Relaxed surfaces of LaOs2SiGe (I4mm)

Miller indices refer to the conventional cell with roughly a = 4.3 Å, c = 10.1 Å. A slab's termination, or an adsorbate's site, needn't be the most stable one. Unless it was free, the lattice is the bulk crystal's, which may come from another functional.

A (001) slab (6 Ge, 6 La, 12 Os and 6 Si atoms), relaxed in r2SCAN with the first 12 atoms held:
30
Lattice="6.0292 0 0 0 6.0292 0 0 0 30.8221" pbc="T T F"
La 3.015 0 12.881
La 0 3.015 12.881
Ge 0 0 14.201
Ge 3.015 3.015 14.201
Os 1.507 1.507 15.447
Os 4.522 1.507 15.447
Os 1.507 4.522 15.447
Os 4.522 4.522 15.447
Si 3.015 0 16.505
Si 0 3.015 16.505
La 0 0 17.941
La 3.015 3.015 17.941
La 0 0 8.254
Ge 3.015 0 9.15
Ge 0 3.015 9.147
Os 1.541 1.542 10.42
Os 4.488 1.542 10.42
Os 1.541 4.488 10.42
Os 4.488 4.488 10.42
Si 0 0 11.449
Si 3.015 3.015 11.539
Ge 3.015 0 19.183
Ge 0 3.015 19.24
Os 1.534 1.482 20.461
Os 4.496 1.482 20.461
Os 1.534 4.547 20.461
Os 4.496 4.547 20.461
Si 0 0 21.528
Si 3.015 3.015 21.529
La 0 3.015 22.6

A (001) slab (3 Ge, 3 La, 6 Os and 3 Si atoms), relaxed in r2SCAN with the first 5 atoms held:
15
Lattice="4.2633 0 0 0 4.2633 0 0 0 29.5014" pbc="T T F"
Ge 2.132 2.132 12.881
Os 2.132 0 14.126
Os 0 2.132 14.126
Si 0 0 15.184
La 2.132 2.132 16.621
Ge 0 0 7.904
Os 2.132 0 9.098
Os 0 2.132 9.098
Si 2.132 2.132 10.128
La 0 0 11.476
Ge 0 0 17.936
Os 2.132 0 19.212
Os 0 2.132 19.212
Si 2.132 2.132 20.341
La 0 0 21.392
